Relaxed crystal structures

Y3Pd2Si (Pnma), relaxed in r2SCAN:
{"group": "Pnma", "cell": {"a": 7.323, "b": 12.996, "c": 5.681}, "sites": [["Y", "4c", 0.1769, 0.25, 0.1328], ["Y", "8d", 0.1842, 0.5832, 0.1428], ["Pd", "8d", 0.0389, 0.5899, 0.6381], ["Si", "4c", 0.0384, 0.25, 0.6331]]}

Y3Pt2Si (Pnma), relaxed in r2SCAN:
{"group": "Pnma", "cell": {"a": 7.34, "b": 12.863, "c": 5.673}, "sites": [["Y", "4c", 0.1741, 0.25, 0.1324], ["Y", "8d", 0.1837, 0.5799, 0.1352], ["Pt", "8d", 0.0421, 0.5906, 0.6401], ["Si", "4c", 0.033, 0.25, 0.6326]]}

Y2Pt3Si (P21/m), relaxed in r2SCAN:
{"group": "P2_1/m", "cell": {"a": 6.933, "b": 4.159, "c": 8.004, "beta": 91.46}, "sites": [["Y", "2e", -0.0009, 0.25, 0.6853], ["Y", "2e", 0.5173, 0.25, 0.7927], ["Pt", "2e", 0.1584, 0.25, 0.057], ["Pt", "2e", 0.7076, 0.25, 0.3756], ["Pt", "2e", 0.2837, 0.25, 0.3993], ["Si", "2e", 0.8001, 0.25, 0.0913]]}

Y2Pt3Si (P21/c), no spin, relaxed in r2SCAN:
{"group": "P2_1/n", "cell": {"a": 6.976, "b": 8.698, "c": 7.611, "beta": 91.05}, "sites": [["Y", "4e", -0.0111, 0.8661, 0.6868], ["Y", "4e", -0.0033, 0.3852, 0.7139], ["Pt", "4e", 0.1743, 0.8944, 0.0702], ["Pt", "4e", 0.2115, 0.3561, 0.077], ["Pt", "4e", 0.783, 0.3733, 0.1171], ["Si", "4e", 0.8172, 0.8738, 0.0871]]}

Y2Pt3Si (P-1), no spin, relaxed in r2SCAN:
{"group": "P-1", "cell": {"a": 6.991, "b": 8.61, "c": 5.632, "alpha": 65.98, "beta": 51.72, "gamma": 88.29}, "sites": [["Y", "2i", 0.2957, 0.0179, 0.4021], ["Y", "2i", 0.2923, 0.5368, 0.3958], ["Pt", "2i", 0.106, 0.8532, 0.1463], ["Pt", "2i", 0.1343, 0.323, 0.1485], ["Pt", "2i", 0.6582, 0.3164, 0.2395], ["Si", "2i", 0.734, 0.8287, 0.1724]]}

Y2Pt3Si (P-1), no spin, relaxed in r2SCAN:
{"group": "P-1", "cell": {"a": 5.569, "b": 8.797, "c": 5.587, "alpha": 66.67, "beta": 94.92, "gamma": 112.91}, "sites": [["Y", "2i", 0.6852, 0.863, 0.692], ["Y", "2i", 0.7082, 0.3844, 0.7184], ["Pt", "2i", 0.2557, 0.9833, 0.9069], ["Pt", "2i", 0.2806, 0.4632, 0.8578], ["Pt", "2i", 0.892, 0.2588, 0.3359], ["Si", "2i", 0.9049, 0.7848, 0.2645]]}

Lu2Pt3Si (P-1), relaxed in r2SCAN:
{"group": "P-1", "cell": {"a": 5.468, "b": 8.682, "c": 5.524, "alpha": 66.77, "beta": 93.27, "gamma": 112.94}, "sites": [["Lu", "2i", 0.6856, 0.8628, 0.6953], ["Lu", "2i", 0.7051, 0.3846, 0.7135], ["Pt", "2i", 0.2666, 0.9865, 0.8927], ["Pt", "2i", 0.2793, 0.4633, 0.8611], ["Pt", "2i", 0.8897, 0.2574, 0.3436], ["Si", "2i", 0.9068, 0.7857, 0.2611]]}

Th2Pt3Si (P-1), relaxed in r2SCAN:
{"group": "P-1", "cell": {"a": 5.799, "b": 9.04, "c": 5.733, "alpha": 65.66, "beta": 96.06, "gamma": 113.78}, "sites": [["Th", "2i", 0.697, 0.8617, 0.6945], ["Th", "2i", 0.7206, 0.3789, 0.7401], ["Pt", "2i", 0.2683, 0.9962, 0.8892], ["Pt", "2i", 0.2972, 0.4689, 0.8396], ["Pt", "2i", 0.8814, 0.2564, 0.3338], ["Si", "2i", 0.9114, 0.7869, 0.2612]]}

Th2Pt3Si (P4/nmm), no spin, relaxed in r2SCAN:
{"group": "P4/nmm", "origin": 2, "cell": {"a": 4.207, "c": 14.218}, "sites": [["Th", "2c", 0.25, 0.25, 0.0789], ["Th", "2c", 0.25, 0.25, 0.4063], ["Pt", "4f", 0.75, 0.25, 0.241], ["Pt", "2c", 0.25, 0.25, 0.6169], ["Si", "2c", 0.25, 0.25, 0.8562]]}

ThPt2 (I4/mmm), no spin, relaxed in r2SCAN:
{"group": "I4/mmm", "cell": {"a": 4.172, "c": 14.518}, "sites": [["Th", "4e", 0, 0, 0.3442], ["Pt", "4c", 0, 0.5, 0], ["Pt", "4e", 0, 0, 0.1362]]}

Y2Pt3Si (P-1), relaxed in r2SCAN:
{"group": "P-1", "cell": {"a": 5.569, "b": 8.797, "c": 5.587, "alpha": 66.68, "beta": 94.92, "gamma": 112.91}, "sites": [["Y", "2i", 0.6852, 0.863, 0.6921], ["Y", "2i", 0.7082, 0.3844, 0.7184], ["Pt", "2i", 0.2557, 0.9832, 0.9068], ["Pt", "2i", 0.2806, 0.4632, 0.8578], ["Pt", "2i", 0.892, 0.2588, 0.3359], ["Si", "2i", 0.9049, 0.7848, 0.2645]]}

La2Pt3Si (P-1), relaxed in r2SCAN:
{"group": "P-1", "cell": {"a": 5.825, "b": 9.123, "c": 5.763, "alpha": 66.3, "beta": 97.95, "gamma": 112.89}, "sites": [["La", "2i", 0.6895, 0.8592, 0.6838], ["La", "2i", 0.7254, 0.3939, 0.7389], ["Pt", "2i", 0.251, 0.9831, 0.926], ["Pt", "2i", 0.2887, 0.4645, 0.8391], ["Pt", "2i", 0.8802, 0.2502, 0.3483], ["Si", "2i", 0.9115, 0.7918, 0.251]]}

Y2Pt3Si (Pmmn), relaxed in r2SCAN:
{"group": "Pmmn", "origin": 2, "cell": {"a": 3.979, "b": 4.14, "c": 14.427}, "sites": [["Y", "2a", 0.25, 0.25, 0.184], ["Y", "2b", 0.25, 0.75, 0.419], ["Pt", "2b", 0.25, 0.75, -0.0019], ["Pt", "2a", 0.25, 0.25, 0.7458], ["Pt", "2b", 0.25, 0.75, 0.6226], ["Si", "2a", 0.25, 0.25, 0.9065]]}

Y2Pt3Si (Pc), relaxed in r2SCAN:
{"group": "Pc", "cell": {"a": 5.948, "b": 5.537, "c": 7.578, "beta": 112.34}, "sites": [["Y", "2a", 0.304, 0.8853, 0.121], ["Y", "2a", 0.7198, 0.6341, 0.8864], ["Pt", "2a", 0.1204, 0.3437, 0.2071], ["Pt", "2a", 0.9197, 0.1526, 0.7911], ["Pt", "2a", 0.6439, 0.154, 0.0157], ["Si", "2a", 0.2839, 0.3816, 0.96]]}

Y2Pt3Si (P21), relaxed in r2SCAN:
{"group": "P2_1", "cell": {"a": 5.956, "b": 5.514, "c": 7.611, "beta": 112.35}, "sites": [["Y", "2a", 0.2839, 0.126, 0.8706], ["Y", "2a", 0.7025, 0.8701, 0.6349], ["Pt", "2a", 0.1026, 0.5905, 0.9489], ["Pt", "2a", 0.8987, 0.405, 0.5341], ["Pt", "2a", 0.6299, 0.3914, 0.766], ["Si", "2a", 0.2758, 0.623, 0.712]]}
